Relaxed structures from a DFT study of the asymmetric 56° grain boundary (-1 1 -10)/(1 0 1) in C11b WSi2

They can include metastable forms and reference structures, such as a clean host or a free molecule. Learned potentials proposed many of the starting structures, and made any amorphous part.

A form of the boundary (176 Si and 88 W atoms), relaxed in r2SCAN:
264
Lattice="9.077 0 -0.0052 4.5044 11.9793 -0.001 -1.4399 4.9257 33.4077" pbc="T T T"
Si 5.654 8.34 0.116
Si 10.188 8.343 0.123
W 3.401 1.074 0.368
W 7.938 1.074 0.363
Si 5.656 5.773 0.622
Si 10.195 5.775 0.627
Si 7.914 10.487 0.868
Si 12.448 10.482 0.854
W 1.128 3.221 1.122
W 5.658 3.212 1.085
Si 3.386 7.924 1.38
Si 7.923 7.918 1.382
Si 5.67 0.643 1.58
Si 1.128 0.655 1.59
W 3.367 5.352 1.846
W 7.95 5.355 1.859
Si 5.643 10.046 2.103
Si 10.183 10.054 2.117
Si 3.383 2.787 2.333
Si 7.936 2.798 2.329
W 5.66 7.492 2.588
W 10.19 7.479 2.595
Si 7.909 12.196 2.849
Si 12.434 12.182 2.831
Si 5.668 4.949 3.046
Si 10.194 4.935 3.101
W 3.37 9.644 3.336
W 7.914 9.63 3.338
Si 5.639 2.337 3.517
Si 1.13 2.358 3.604
Si 3.398 7.083 3.83
Si 7.929 7.082 3.854
W 5.632 11.767 4.025
W 10.177 11.783 4.068
Si 3.399 4.486 4.311
Si 7.97 4.524 4.384
Si 5.635 9.193 4.547
Si 10.185 9.207 4.552
W 7.921 1.951 4.729
W 3.386 1.965 4.802
Si 5.691 6.644 5.141
Si 10.209 6.641 5.111
Si 7.887 11.431 5.316
W 5.688 4.071 5.381
Si 12.434 11.448 5.396
Si 0.943 1.395 5.938
W 1.111 4.022 5.863
Si 3.38 8.768 5.852
Si 7.861 8.785 5.89
Si 5.712 1.551 5.962
W 3.425 6.187 6.206
W 7.963 6.197 6.383
Si 5.633 10.844 6.485
Si 10.192 10.833 6.518
Si 7.728 3.445 6.777
Si 3.614 3.653 6.757
W 5.624 8.399 7
W 10.127 8.404 6.956
Si 10.369 5.991 7.557
W 7.835 10.705 7.701
W 2.45 1.664 7.813
W 3.386 10.471 7.827
W 5.689 4.613 7.988
Si 9.583 12.517 8.08
Si 4.311 6.712 8.447
Si 1.346 3.675 8.58
Si 8.109 5.033 8.743
Si 6.742 6.909 8.698
Si 12.116 12.816 8.701
Si 5.663 11.445 8.771
Si 4.514 2.666 8.887
Si 2.424 8.472 8.989
Si 8.221 8.728 8.972
Si 4.78 9.104 9.581
Si 0.666 1.701 9.727
Si 6.912 3.16 9.752
Si 10.929 10.717 9.844
Si 10.343 6.191 9.922
Si 7.996 12.194 9.871
Si 4.102 4.784 9.975
W 10.301 13.045 10.708
W 2.943 2.595 10.803
W 9.172 4.042 10.762
W 6.369 5.502 10.835
W 3.489 7.054 10.815
W 6.916 10.115 10.794
W 4.071 11.571 10.768
W 9.818 8.546 10.868
Si 5.841 7.879 11.611
Si 8.562 6.446 11.727
Si 9.171 10.896 11.727
Si 8.07 1.901 11.755
Si 5.231 3.411 11.793
Si 2.349 4.909 11.787
Si 2.968 9.418 11.757
Si 6.309 12.403 11.756
Si 7.484 4.289 12.746
Si 8.019 8.769 12.701
Si 5.224 10.245 12.705
Si 11.439 11.776 12.746
Si 8.592 13.272 12.735
Si 1.242 2.786 12.764
Si 4.672 5.783 12.768
Si 1.798 7.268 12.767
W 6.358 2.125 13.728
W 0.662 5.127 13.74
W 4.08 8.119 13.722
W 10.312 9.639 13.739
W 7.47 11.124 13.729
W 4.629 12.618 13.744
W 3.512 3.63 13.758
W 6.909 6.635 13.769
Si 8.617 2.984 14.734
Si 5.78 4.485 14.739
Si 2.939 5.979 14.737
Si 9.166 7.485 14.729
Si 6.336 8.97 14.713
Si 3.501 10.467 14.714
Si 9.732 11.967 14.724
Si 6.892 13.462 14.728
Si 4.663 2.363 15.709
Si 1.818 3.863 15.713
Si 8.051 5.364 15.713
Si 5.219 6.858 15.713
Si 2.383 8.35 15.699
Si 8.612 9.851 15.697
Si 5.776 11.343 15.699
Si 12.011 12.841 15.708
W 6.927 3.213 16.701
W 4.084 4.712 16.711
W 1.243 6.21 16.704
W 7.483 7.712 16.715
W 4.64 9.198 16.691
W 10.88 10.7 16.702
W 8.039 12.198 16.695
W 5.195 13.697 16.706
Si 0.111 4.069 17.699
Si 6.346 5.567 17.707
Si 3.51 7.059 17.709
Si 9.74 8.559 17.707
Si 6.903 10.051 17.693
Si 4.071 11.545 17.693
Si 10.305 13.046 17.694
Si 7.459 14.546 17.697
Si 5.23 3.448 18.678
Si 2.391 4.942 18.682
Si 8.622 6.442 18.692
Si 5.786 7.939 18.693
Si 2.956 9.425 18.677
Si 9.184 10.93 18.669
Si 6.342 12.424 18.667
Si 3.505 13.926 18.673
W 5.213 10.275 19.638
W 8.611 13.279 19.648
W 7.494 4.292 19.662
W 4.652 5.786 19.677
W 1.811 7.27 19.668
W 8.042 8.791 19.684
W 11.46 11.783 19.666
W 5.765 14.784 19.679
Si 10.325 9.642 20.639
Si 7.45 11.126 20.638
Si 10.88 14.124 20.642
Si 3.53 3.637 20.671
Si 0.684 5.133 20.661
Si 6.899 6.665 20.701
Si 4.103 8.14 20.705
Si 4.639 12.621 20.661
Si 9.155 7.491 21.649
Si 9.773 12 21.619
Si 6.891 13.499 21.613
Si 5.813 4.506 21.65
Si 2.951 6.014 21.679
Si 3.561 10.463 21.68
Si 4.052 15.008 21.651
Si 6.281 9.031 21.795
W 2.305 8.363 22.538
W 8.052 5.339 22.638
W 5.207 6.795 22.612
W 8.634 9.855 22.591
W 5.753 11.408 22.571
W 2.951 12.867 22.644
W 9.18 14.315 22.603
W 1.822 3.865 22.699
Si 8.021 12.126 23.431
Si 4.126 4.716 23.535
Si 1.78 10.718 23.484
Si 1.193 6.192 23.563
Si 5.211 13.749 23.654
Si 11.457 15.209 23.68
Si 7.343 7.806 23.825
Si 3.901 8.182 24.435
Si 9.698 8.438 24.417
Si 7.608 14.244 24.519
Si 6.459 5.464 24.635
Si 0.007 4.094 24.705
Si 5.38 10 24.708
Si 4.013 11.877 24.663
Si 10.776 13.235 24.826
Si 7.812 10.198 24.959
Si 2.54 4.392 25.327
W 6.434 12.296 25.418
W 8.736 6.439 25.579
W 9.672 15.246 25.594
W 4.288 6.204 25.705
Si 1.753 10.919 25.849
W 6.498 8.51 26.406
W 1.995 8.505 26.451
Si 8.508 13.257 26.649
Si 4.395 13.465 26.629
Si 1.93 6.077 26.888
Si 6.489 6.066 26.921
W 4.16 10.712 27.023
W 8.697 10.723 27.2
Si 6.411 15.359 27.445
Si 4.261 8.124 27.516
W 11.011 12.887 27.543
Si 11.179 15.514 27.468
Si 8.743 8.142 27.554
Si -0.311 5.461 28.01
W 6.434 12.839 28.025
Si 4.235 5.479 28.091
Si 1.913 10.269 28.295
Si 6.432 10.265 28.266
W 8.737 14.944 28.605
W 4.202 14.959 28.678
Si 1.938 7.703 28.854
Si 6.487 7.716 28.86
Si 4.153 12.385 29.022
Si 8.723 12.423 29.095
W 1.946 5.127 29.339
W 6.491 5.142 29.381
Si 4.194 9.828 29.552
Si 8.724 9.826 29.577
Si 10.992 14.552 29.802
Si 6.484 14.572 29.889
W 4.208 7.279 30.069
W 8.752 7.266 30.07
Si 1.928 11.974 30.305
Si 6.455 11.96 30.36
Si -0.312 4.727 30.575
Si 4.213 4.714 30.557
W 1.932 9.431 30.812
W 6.463 9.417 30.818
Si 4.187 14.111 31.077
Si 8.739 14.122 31.073
Si 1.94 6.855 31.29
Si 6.48 6.863 31.303
W 4.173 11.554 31.548
W 8.755 11.557 31.56
Si 6.453 16.266 31.826
Si 10.994 16.254 31.816
Si 4.2 8.991 32.024
Si 8.737 8.986 32.026
W 6.464 13.697 32.321
W 10.994 13.688 32.284
Si 4.209 6.422 32.538
Si -0.326 6.428 32.552
Si 1.927 11.135 32.78
Si 6.467 11.137 32.784
W 4.185 15.836 33.044
W 8.721 15.835 33.038
Si 1.935 8.566 33.283
Si 6.468 8.569 33.29

A form of the boundary (176 Si and 88 W atoms), relaxed in r2SCAN:
264
Lattice="9.077 0 -0.0031 4.5044 11.9793 -0.0093 -1.4803 4.9967 33.3955" pbc="T T T"
Si 5.655 8.337 0.115
Si 10.187 8.341 0.119
W 3.4 1.075 0.368
W 7.938 1.074 0.367
Si 5.656 5.774 0.624
Si 10.196 5.776 0.628
Si 7.914 10.486 0.866
Si 12.448 10.48 0.852
W 1.125 3.22 1.126
W 5.661 3.212 1.09
Si 3.386 7.915 1.375
Si 7.924 7.918 1.383
Si 5.666 0.647 1.577
Si 1.128 0.653 1.583
W 3.372 5.355 1.846
W 7.95 5.353 1.86
Si 5.642 10.041 2.097
Si 10.181 10.054 2.11
Si 3.39 2.793 2.334
Si 7.931 2.8 2.334
W 5.663 7.494 2.59
W 10.19 7.483 2.59
Si 7.906 12.201 2.844
Si 12.429 12.187 2.824
Si 5.668 4.949 3.053
Si 10.2 4.94 3.114
W 3.372 9.639 3.324
W 7.911 9.639 3.339
Si 5.651 2.339 3.528
Si 1.122 2.374 3.584
Si 3.404 7.087 3.831
Si 7.931 7.082 3.855
W 5.614 11.769 4.023
W 10.176 11.787 4.061
Si 3.404 4.495 4.319
Si 7.971 4.528 4.38
Si 5.635 9.192 4.547
Si 10.189 9.192 4.537
W 7.919 1.917 4.786
W 3.389 1.967 4.797
Si 10.22 6.65 5.107
Si 5.7 6.647 5.153
Si 12.414 11.367 5.32
Si 7.882 11.45 5.308
W 5.703 4.062 5.394
W 1.126 4.054 5.763
Si 1.053 1.444 5.858
Si 3.38 8.782 5.879
Si 7.865 8.796 5.895
Si 5.633 1.549 6.011
W 3.44 6.205 6.203
W 7.972 6.206 6.388
Si 10.115 10.822 6.446
Si 5.639 10.862 6.479
Si 7.765 3.512 6.788
Si 3.613 3.664 6.785
W 5.63 8.43 7.012
W 10.135 8.412 6.952
Si 8.223 1.114 7.45
Si 10.387 5.981 7.542
W 7.842 10.762 7.703
W 2.406 1.715 7.827
W 3.339 10.564 7.79
W 5.692 4.604 7.994
Si 10.111 12.332 8.228
Si 4.318 6.726 8.453
Si 1.464 3.746 8.671
Si 6.748 6.916 8.685
Si 4.579 2.543 8.84
Si 8.096 5.034 8.762
Si 5.643 11.456 8.811
Si 2.391 8.515 8.999
Si 8.197 8.764 8.955
Si 4.743 9.148 9.587
Si 0.582 1.731 9.681
Si 6.854 3.217 9.843
Si 8.034 12.248 9.783
Si 4.076 4.769 9.935
Si 10.326 6.225 9.921
Si 10.982 10.767 9.932
W 2.921 2.634 10.777
W 9.149 4.065 10.77
W 6.341 5.536 10.838
W 3.475 7.078 10.802
W 6.918 10.145 10.77
W 4.089 11.569 10.797
W 10.259 13.085 10.784
W 9.804 8.58 10.869
Si 5.828 7.917 11.609
Si 8.05 1.898 11.705
Si 8.538 6.475 11.724
Si 9.152 10.931 11.723
Si 6.329 12.432 11.733
Si 5.196 3.45 11.805
Si 2.339 4.935 11.784
Si 2.966 9.434 11.78
Si 1.23 2.797 12.746
Si 7.463 4.31 12.748
Si 8.005 8.801 12.7
Si 5.205 10.281 12.69
Si 8.588 13.293 12.721
Si 4.65 5.812 12.764
Si 1.779 7.293 12.764
Si 11.427 11.8 12.753
W 6.347 2.153 13.737
W 0.646 5.148 13.732
W 4.068 8.141 13.722
W 10.294 9.658 13.745
W 7.452 11.15 13.726
W 4.617 12.643 13.739
W 3.492 3.656 13.756
W 6.891 6.661 13.765
Si 8.601 3.003 14.723
Si 5.764 4.509 14.736
Si 2.923 6.002 14.733
Si 9.149 7.508 14.724
Si 6.321 8.997 14.708
Si 3.488 10.492 14.714
Si 9.716 11.993 14.721
Si 6.875 13.488 14.723
Si 4.648 2.385 15.703
Si 1.797 3.885 15.709
Si 8.034 5.386 15.707
Si 5.203 6.88 15.712
Si 2.366 8.373 15.696
Si 8.597 9.874 15.696
Si 5.76 11.366 15.693
Si 11.998 12.863 15.703
W 6.911 3.236 16.7
W 4.067 4.734 16.706
W 1.225 6.231 16.697
W 7.465 7.734 16.711
W 4.625 9.221 16.688
W 10.865 10.723 16.701
W 8.022 12.22 16.692
W 5.179 13.719 16.699
Si 0.092 4.091 17.695
Si 6.329 5.588 17.706
Si 3.493 7.08 17.703
Si 9.724 8.582 17.703
Si 6.887 10.074 17.686
Si 4.055 11.569 17.691
Si 10.293 13.069 17.69
Si 7.442 14.569 17.695
Si 5.214 3.466 18.675
Si 2.373 4.961 18.678
Si 8.602 6.462 18.685
Si 5.769 7.957 18.691
Si 2.941 9.446 18.674
Si 9.167 10.952 18.665
Si 6.326 12.445 18.662
Si 3.489 13.952 18.675
W 5.198 10.293 19.633
W 8.598 13.298 19.642
W 7.473 4.311 19.659
W 4.638 5.804 19.672
W 1.796 7.296 19.654
W 8.021 8.813 19.677
W 11.443 11.806 19.666
W 5.743 14.801 19.661
Si 0.662 5.155 20.645
Si 10.311 9.662 20.635
Si 7.44 11.142 20.635
Si 3.502 3.661 20.677
Si 6.885 6.673 20.708
Si 4.085 8.153 20.698
Si 4.627 12.644 20.65
Si 10.86 14.157 20.652
Si 9.124 7.52 21.618
Si 9.751 12.02 21.615
Si 6.893 13.504 21.593
Si 5.76 4.522 21.666
Si 2.937 6.023 21.676
Si 3.552 10.479 21.674
Si 4.039 15.056 21.694
Si 6.262 9.038 21.79
W 2.286 8.374 22.529
W 1.831 3.869 22.614
W 8 5.386 22.601
W 5.172 6.809 22.628
W 8.615 9.877 22.597
W 5.749 11.418 22.561
W 2.94 12.89 22.628
W 9.169 14.32 22.621
Si 1.108 6.187 23.467
Si 1.763 10.729 23.478
Si 8.014 12.186 23.463
Si 4.055 4.706 23.615
Si 5.236 13.737 23.555
Si 11.508 15.224 23.717
Si 7.347 7.807 23.811
Si 3.893 8.19 24.444
Si 9.698 8.439 24.4
Si 6.447 5.498 24.587
Si 3.993 11.92 24.636
Si 7.511 14.412 24.558
Si 5.342 10.038 24.713
Si 10.626 13.208 24.727
Si 7.771 10.228 24.946
Si 1.979 4.623 25.17
W 6.398 12.35 25.404
W 8.751 6.391 25.608
W 9.684 15.239 25.571
W 4.248 6.192 25.695
Si 1.703 10.973 25.857
Si 3.867 15.84 25.948
W 1.955 8.543 26.446
W 6.459 8.524 26.386
Si 8.476 13.29 26.613
Si 4.324 13.442 26.611
Si 6.451 6.093 26.919
Si 1.975 6.132 26.953
W 4.117 10.748 27.01
W 8.649 10.749 27.195
Si 6.457 15.405 27.388
Si 4.224 8.158 27.503
Si 8.71 8.173 27.519
Si 11.037 15.51 27.541
W 10.963 12.9 27.635
W 6.387 12.893 28.004
Si 4.207 5.504 28.09
Si -0.324 5.587 28.078
Si 6.389 10.307 28.245
Si 1.87 10.304 28.291
W 4.171 15.037 28.612
W 8.701 14.987 28.601
Si 1.901 7.762 28.861
Si 6.455 7.762 28.851
Si 4.118 12.427 29.018
Si 8.686 12.459 29.079
W 1.914 5.167 29.338
W 6.475 5.185 29.376
Si 4.159 9.872 29.543
Si 8.686 9.867 29.568
Si 10.968 14.58 29.815
Si 6.438 14.616 29.87
W 4.179 7.315 30.06
W 8.718 7.315 30.074
Si 1.89 12.015 30.284
Si 6.422 12.005 30.345
Si -0.339 4.767 30.575
Si 4.184 4.753 30.554
W 1.9 9.471 30.809
W 6.426 9.46 30.809
Si 4.159 14.154 31.065
Si 8.699 14.161 31.064
Si 1.908 6.9 31.288
Si 6.447 6.913 31.301
W 4.139 11.601 31.538
W 8.717 11.6 31.553
Si 6.424 16.307 31.821
Si 10.961 16.301 31.815
Si 4.166 9.036 32.016
Si 8.704 9.039 32.023
W 6.429 13.742 32.309
W 10.965 13.734 32.272
Si -0.359 6.474 32.547
Si 4.176 6.468 32.532
Si 1.893 11.178 32.771
Si 6.434 11.181 32.774
W 4.152 15.88 33.031
W 8.69 15.88 33.03
Si 1.903 8.613 33.28
Si 6.434 8.617 33.284

A form of the boundary (172 Si and 86 W atoms), relaxed in r2SCAN:
258
Lattice="9.077 0 -0.0064 4.5044 11.9793 -0.0025 1.8538 -4.6118 33.0423" pbc="T T T"
Si 7.914 8.341 0.11
Si 3.381 8.351 0.118
W 1.132 1.067 0.37
W 5.671 1.074 0.368
Si 3.392 5.777 0.625
Si 7.926 5.77 0.622
Si 5.64 10.488 0.863
Si 10.18 10.49 0.855
W 3.396 3.216 1.126
W 7.936 3.211 1.089
Si 5.648 7.921 1.377
Si 10.191 7.917 1.367
Si 3.398 0.653 1.596
Si 7.94 0.65 1.595
W 10.211 5.346 1.84
W 5.648 5.349 1.855
Si 7.912 10.041 2.1
Si 12.446 10.059 2.119
Si 10.204 2.782 2.339
Si 5.662 2.791 2.352
W 3.386 7.487 2.58
W 7.919 7.488 2.578
Si 1.12 0.216 2.86
Si 5.672 0.23 2.858
Si 3.4 4.937 3.075
Si 7.932 4.935 3.068
W 5.642 9.635 3.337
W 10.174 9.638 3.32
Si 3.403 2.349 3.615
Si 7.915 2.381 3.557
Si 5.668 7.065 3.834
Si 10.181 7.073 3.807
W 3.388 -0.23 4.051
W 7.938 -0.182 4.08
Si 10.277 4.491 4.329
Si 5.665 4.513 4.362
Si 7.903 9.154 4.542
Si 12.44 9.237 4.566
W 5.646 1.983 4.798
W 10.217 1.969 4.77
Si 7.933 6.605 5.137
Si 3.399 6.678 5.075
Si 5.652 -0.539 5.312
Si 1.108 -0.547 5.396
W 7.981 4.077 5.408
Si 5.636 8.724 5.823
Si 10.124 8.75 5.819
W 3.384 3.999 5.866
Si 3.272 1.396 5.995
Si 7.967 1.586 5.972
W 10.236 6.173 6.183
W 5.635 6.213 6.256
Si 7.89 10.747 6.438
Si 12.455 10.893 6.587
Si 5.965 3.756 6.841
Si 10.033 3.685 6.877
W 12.332 8.434 6.978
W 7.986 8.263 7.085
Si 3.359 5.959 7.484
W 5.662 10.336 7.743
W 10.076 10.665 7.668
W 4.826 1.751 7.867
Si 7.204 0.727 8.052
Si 3.155 3.588 8.382
Si 9.239 6.316 8.43
Si 6.811 6.272 8.539
Si 9.761 0.635 8.629
Si 3.378 -0.687 8.687
Si 4.866 8.046 8.717
Si 10.243 8.455 8.723
Si 9.496 3.059 9.218
Si 6.961 3.191 9.252
Si 7.011 8.87 9.482
Si 2.926 1.532 9.646
Si 13.149 10.474 9.67
Si 5.761 0.006 9.803
Si 3.523 5.872 9.791
W 8.415 5.203 10.5
W 1.806 -0.658 10.621
W 8.037 0.844 10.564
W 12.011 8.29 10.573
W 9.15 9.88 10.628
W 5.117 2.279 10.712
W 11.412 3.769 10.732
W 5.697 6.861 10.71
Si 10.675 6.155 11.342
Si 8.049 7.608 11.45
Si 6.909 -1.353 11.552
Si 4.026 0.171 11.641
Si 10.265 1.671 11.596
Si 4.637 4.636 11.56
Si 5.173 9.15 11.559
Si 7.383 3.173 11.654
Si 9.674 4.018 12.545
Si 6.853 5.506 12.522
Si 10.25 8.482 12.476
Si 7.429 9.986 12.549
Si 9.141 -0.458 12.573
Si 6.311 1.005 12.601
Si 3.445 2.515 12.612
Si 13.035 7 12.55
W 9.113 6.35 13.534
W 12.514 9.36 13.541
W 5.18 -1.138 13.571
W 2.323 0.364 13.6
W 8.552 1.859 13.575
W 5.724 3.353 13.599
W 11.948 4.867 13.572
W 6.292 7.858 13.557
Si 1.198 -1.785 14.54
Si 7.979 4.219 14.545
Si 5.141 5.71 14.531
Si 11.364 7.205 14.516
Si 8.545 8.697 14.524
Si 7.434 -0.287 14.562
Si 4.589 1.207 14.57
Si 10.818 2.718 14.558
Si 3.473 -0.915 15.536
Si 9.703 0.585 15.545
Si 6.864 2.083 15.549
Si 4.01 3.589 15.527
Si 10.256 5.083 15.512
Si 7.42 6.582 15.503
Si 13.654 8.076 15.509
Si 10.816 9.571 15.521
W 8.57 -1.559 16.523
W 5.732 -0.06 16.538
W 2.892 1.434 16.535
W 9.124 2.934 16.52
W 6.288 4.435 16.523
W 12.52 5.935 16.509
W 9.68 7.43 16.506
W 6.841 8.928 16.521
Si 4.596 -2.201 17.523
Si 1.758 -0.707 17.535
Si 7.992 0.788 17.541
Si 5.156 2.286 17.532
Si 11.402 3.781 17.517
Si 8.548 5.287 17.495
Si 5.708 6.785 17.499
Si 11.939 8.285 17.508
Si 6.867 -1.327 18.52
Si 4.048 0.164 18.528
Si 10.27 1.659 18.513
Si 7.433 3.15 18.499
Si 4.594 4.651 18.486
Si 10.823 6.163 18.474
Si 7.978 7.656 18.482
Si 14.214 9.155 18.504
W 9.688 4.016 19.445
W 13.088 7.005 19.444
W 2.898 -1.991 19.503
W 9.119 -0.488 19.487
W 6.299 1.019 19.51
W 3.464 2.502 19.472
W 6.86 5.51 19.469
W 10.232 8.508 19.473
Si 11.967 4.854 20.431
Si 9.1 6.364 20.443
Si 7.982 -2.617 20.495
Si 2.376 0.37 20.494
Si 8.559 1.863 20.521
Si 5.737 3.351 20.499
Si 6.27 7.828 20.471
Si 5.162 -1.112 20.567
Si 8.028 4.196 21.39
Si 5.146 5.699 21.448
Si 11.385 7.198 21.402
Si 10.238 -1.781 21.485
Si 10.775 2.733 21.484
Si 8.502 8.723 21.492
Si 7.362 -0.239 21.594
Si 4.736 1.215 21.701
W 9.714 0.508 22.334
W 4 3.601 22.312
W 10.294 5.091 22.332
W 6.262 -2.51 22.416
W 13.606 8.028 22.423
W 3.4 -0.921 22.471
W 6.997 2.166 22.544
W 7.375 6.525 22.48
Si 9.65 7.364 23.24
Si 11.889 1.498 23.253
Si 2.263 -3.105 23.374
Si 12.486 5.838 23.398
Si 8.401 -1.5 23.561
Si 8.451 4.178 23.792
Si 5.916 4.31 23.826
Si 5.169 -1.086 24.321
Si 10.546 -0.676 24.327
Si 5.651 6.734 24.415
Si 12.034 8.057 24.357
Si 8.6 1.097 24.504
Si 6.173 1.054 24.614
Si 12.257 3.782 24.662
Si 8.208 6.643 24.992
W 10.585 5.618 25.176
W 9.75 -2.966 25.301
W 5.336 -3.296 25.376
Si 12.053 1.411 25.56
W 7.426 -0.894 25.959
W 3.08 -1.065 26.066
Si 9.447 3.614 26.203
Si 5.379 3.685 26.167
Si 2.956 -3.524 26.456
Si 7.522 -3.378 26.606
W 9.776 1.156 26.788
W 5.175 1.197 26.861
Si 12.14 5.974 27.049
Si 7.445 5.784 27.072
Si 5.288 -1.381 27.225
Si 9.776 -1.354 27.221
W 12.028 3.37 27.178
W 7.431 3.292 27.636
Si 14.304 7.917 27.648
Si 9.76 7.908 27.732
Si 7.479 0.765 27.907
Si 12.013 0.691 27.969
W 9.766 5.386 28.246
W 5.195 5.4 28.274
Si 2.971 -1.867 28.478
Si 7.509 -1.785 28.502
Si 5.135 2.879 28.715
Si 9.746 2.857 28.682
W 7.474 7.552 28.964
W 12.023 7.599 28.992
Si 5.231 0.296 29.237
Si 9.744 0.305 29.21
Si 12.009 5.021 29.428
Si 7.497 4.988 29.487
W 5.238 -2.268 29.724
W 9.77 -2.265 29.706
Si 7.48 2.435 29.976
Si 12.012 2.432 29.969
Si 9.739 7.139 30.186
Si 14.292 7.154 30.184
W 7.492 -0.118 30.466
W 12.026 -0.118 30.464
Si 5.208 4.588 30.705
Si 9.75 4.578 30.692
Si 2.966 -2.689 30.925
Si 7.5 -2.672 30.944
W 5.201 2.023 31.204
W 9.764 2.02 31.189
Si 7.471 6.719 31.449
Si 12.013 6.717 31.447
Si 9.764 -0.551 31.666
Si 5.221 -0.548 31.677
W 12.015 4.153 31.918
W 7.475 4.159 31.955
Si 5.232 -3.121 32.188
Si 9.771 -3.118 32.181
Si 7.485 1.6 32.422
Si 12.02 1.593 32.419
W 9.741 6.296 32.675
W 14.28 6.303 32.674
Si 7.498 -0.971 32.933
Si 12.031 -0.981 32.926
